Relaxed structures from a DFT study of a free-standing (001) film of 8 cation layers cut from monoclinic (P21/c) Hf0.5Zr0.5O2; Hf and Zr in alternate planes, with 2 × (O replaced by 2 F) on each face per 27 Å² cell

They can include metastable forms, forms that only their symmetry keeps from distorting, and reference structures, such as a clean host or a free molecule. Many lattices were held, and may come from another functional. Learned potentials proposed many of the starting structures, and made any amorphous part.

A film (8 F, 8 Hf, 28 O and 8 Zr atoms), relaxed in r2SCAN+rVV10:
52
Lattice="5.1087 0 0 0 5.2076 0 0 0 36.3" pbc="T T F"
F 2.337 0.576 6.976
F 4.073 3.826 7.848
F 4.641 1.287 7.956
Hf 3.015 0.246 8.71
F 1.238 4.432 8.883
Zr 0.067 2.766 9.303
O 1.865 1.803 9.462
O 3.607 3.966 10.266
O 4.132 1.273 10.412
O 0.772 3.353 11.235
Hf 2.56 2.383 11.418
Zr 4.758 4.983 11.85
O 1.427 0.788 12.066
O 3.172 3.843 12.846
O 3.688 1.333 13.015
O 0.363 4.4 13.803
Hf 2.129 0.2 14.011
Zr 4.342 2.804 14.445
O 0.995 1.774 14.674
O 2.753 3.938 15.432
O 3.263 1.242 15.618
O 5.056 3.392 16.396
Hf 1.711 2.376 16.612
Zr 3.921 4.981 17.041
O 0.57 0.808 17.277
O 2.332 3.849 18.028
O 2.841 1.336 18.217
O 4.634 4.392 18.994
Hf 1.289 0.202 19.211
Zr 3.499 2.804 19.64
O 0.147 1.769 19.877
O 1.909 3.936 20.627
O 2.419 1.241 20.814
O 4.21 3.392 21.594
Hf 0.866 2.377 21.807
Zr 3.079 4.983 22.241
O 4.837 0.805 22.471
O 1.482 3.855 23.231
O 1.997 1.346 23.403
O 3.78 4.405 24.198
Hf 0.449 0.203 24.402
Zr 2.64 2.805 24.837
O 4.416 1.802 25.041
O 1.035 3.911 25.833
O 1.563 1.209 25.987
O 3.337 3.395 26.807
Hf 0.024 2.416 26.937
F 3.955 0.805 27.432
Zr 2.179 4.936 27.573
F 0.511 3.889 28.291
F 1.114 1.412 28.401
F 2.81 4.624 29.324
